Relaxed crystal structures

Cs5Co3O8 (I-4), relaxed in r2SCAN+U:
{"group": "I-4", "cell": {"a": 5.927, "c": 19.295}, "sites": [["Co", "2a", 0, 0, 0], ["Co", "4f", 0, 0.5, 0.1031], ["Cs", "2b", 0, 0, 0.5], ["Cs", "4f", 0, 0.5, 0.8978], ["Cs", "4e", 0, 0, 0.2279], ["O", "8g", 0.0803, 0.261, 0.0464], ["O", "8g", 0.2308, 0.593, 0.1519]]}

Cs4Co3O8 (P-4), relaxed in r2SCAN+U:
{"group": "P-4", "cell": {"a": 5.91, "c": 8.589}, "sites": [["Co", "1a", 0, 0, 0], ["Co", "2g", 0, 0.5, 0.2316], ["Cs", "1c", 0.5, 0.5, 0], ["Cs", "1b", 0, 0, 0.5], ["Cs", "2g", 0, 0.5, 0.7225], ["O", "4h", 0.0766, 0.2451, 0.112], ["O", "4h", 0.2245, 0.59, 0.3419]]}

Cs2CoO3 (I212121), relaxed in r2SCAN+U:
{"group": "I2_12_12_1", "cell": {"a": 6.556, "b": 4.984, "c": 19.195}, "sites": [["Co", "4c", 0, 0.25, 0.3083], ["Cs", "4c", 0, 0.25, 0.8199], ["Cs", "4c", 0, 0.25, 0.0637], ["O", "4a", 0.1069, 0, 0.25], ["O", "8d", 0.2037, 0.3517, 0.3618]]}

K3Co2O5 (P1), relaxed in r2SCAN+U:
{"group": "P1", "cell": {"a": 9.173, "b": 6.712, "c": 5.677, "alpha": 89.63, "beta": 89.95, "gamma": 104.93}, "sites": [["Co", "1a", 0, 0.136, 0], ["Co", "1a", 0.0309, 0.8522, 0.5083], ["Co", "1a", 0.6197, 0.9472, -0.0343], ["Co", "1a", 0.3941, 0.0505, 0.4659], ["K", "1a", 0.4243, 0.323, 0.9702], ["K", "1a", 0.6122, 0.6801, 0.4691], ["K", "1a", 0.8758, 0.5715, 0.9868], ["K", "1a", 0.151, 0.4086, 0.4832], ["K", "1a", 0.2609, 0.7737, 0.9737], ["K", "1a", 0.7595, 0.2105, 0.469], ["O", "1a", 0.9794, 0.0364, 0.3208], ["O", "1a", 0.0371, 0.9324, 0.8125], ["O", "1a", 0.517, 0.9974, 0.217], ["O", "1a", 0.5092, -0.0178, 0.7163], ["O", "1a", 0.7968, 0.1417, 0.9484], ["O", "1a", 0.223, 0.8349, 0.4461], ["O", "1a", 0.6258, 0.689, 0.973], ["O", "1a", 0.4136, 0.3141, 0.4735], ["O", "1a", 0.1266, 0.3792, 0.9951], ["O", "1a", 0.907, 0.6061, 0.482]]}

Cs3Co2O5 (Pm), relaxed in r2SCAN+U:
{"group": "Pm", "cell": {"a": 7.279, "b": 6.014, "c": 9.751, "beta": 104.75}, "sites": [["Cs", "1a", 0, 0, 0], ["Cs", "1a", 0.1681, 0, 0.379], ["Cs", "1a", 0.4663, 0, 0.8382], ["Cs", "1b", 0.1008, 0.5, 0.6275], ["Cs", "1b", 0.3776, 0.5, 0.0792], ["Cs", "1b", 0.5678, 0.5, 0.4656], ["Co", "1a", 0.6479, 0, 0.2624], ["Co", "1a", 0.8357, 0, 0.6391], ["Co", "1b", 0.7317, 0.5, 0.8329], ["Co", "1b", 0.9058, 0.5, 0.1904], ["O", "1a", 0.0799, 0, 0.652], ["O", "1a", 0.4183, 0, 0.1527], ["O", "1a", 0.6897, 0, 0.4579], ["O", "1b", 0.1382, 0.5, 0.3006], ["O", "1b", 0.4868, 0.5, 0.8077], ["O", "1b", 0.9149, 0.5, 0.0024], ["O", "2c", 0.7839, 0.2468, 0.7273], ["O", "2c", 0.7843, 0.2525, 0.2204]]}

Rb3Co2O5 (Pm), relaxed in r2SCAN+U:
{"group": "Pm", "cell": {"a": 6.879, "b": 5.893, "c": 9.462, "beta": 105.18}, "sites": [["Rb", "1a", 0, 0, 0], ["Rb", "1a", 0.1973, 0, 0.3653], ["Rb", "1a", 0.472, 0, 0.8248], ["Rb", "1b", 0.1226, 0.5, 0.6264], ["Rb", "1b", 0.4034, 0.5, 0.0864], ["Rb", "1b", 0.5998, 0.5, 0.466], ["Co", "1a", 0.6499, 0, 0.2547], ["Co", "1a", 0.8484, 0, 0.6299], ["Co", "1b", 0.7534, 0.5, 0.8393], ["Co", "1b", 0.9434, 0.5, 0.2001], ["O", "1a", 0.0993, 0, 0.6233], ["O", "1a", 0.4183, 0, 0.1243], ["O", "1a", 0.6625, 0, 0.4521], ["O", "1b", 0.1864, 0.5, 0.3201], ["O", "1b", 0.4961, 0.5, 0.8203], ["O", "1b", 0.9601, 0.5, 0.0089], ["O", "2c", 0.807, 0.248, 0.7279], ["O", "2c", 0.8096, 0.2507, 0.2261]]}

Rb3Co2O5 (P21/m), relaxed in r2SCAN+U:
{"group": "P2_1/m", "cell": {"a": 6.699, "b": 5.886, "c": 10.061, "beta": 110.46}, "sites": [["Co", "2e", 0.2444, 0.25, 0.1784], ["Co", "2e", 0.0922, 0.25, 0.8235], ["Rb", "2e", 0.707, 0.25, -0.0064], ["Rb", "2e", 0.9139, 0.25, 0.3776], ["Rb", "2e", 0.5423, 0.25, 0.6204], ["O", "4f", 0.0942, 0.0014, 0.1861], ["O", "2e", 0.2856, 0.25, 0.007], ["O", "2e", 0.4817, 0.25, 0.3241], ["O", "2e", 0.1591, 0.25, 0.6722]]}

Rb3Co2O5 (Cm), relaxed in r2SCAN+U:
{"group": "Cm", "cell": {"a": 11.007, "b": 6.112, "c": 5.544, "beta": 105.71}, "sites": [["Co", "2a", 0.0605, 0, 0.236], ["Co", "2a", 0.9248, 0, 0.7704], ["Rb", "2a", 0.4956, 0, 0.5118], ["Rb", "2a", 0.724, 0, 0.1796], ["Rb", "2a", 0.2653, 0, 0.8413], ["O", "2a", -0.0034, 0, 0.5078], ["O", "4b", -0.001, 0.2258, 0.0182], ["O", "2a", 0.2244, 0, 0.3235], ["O", "2a", 0.7624, 0, 0.7006]]}
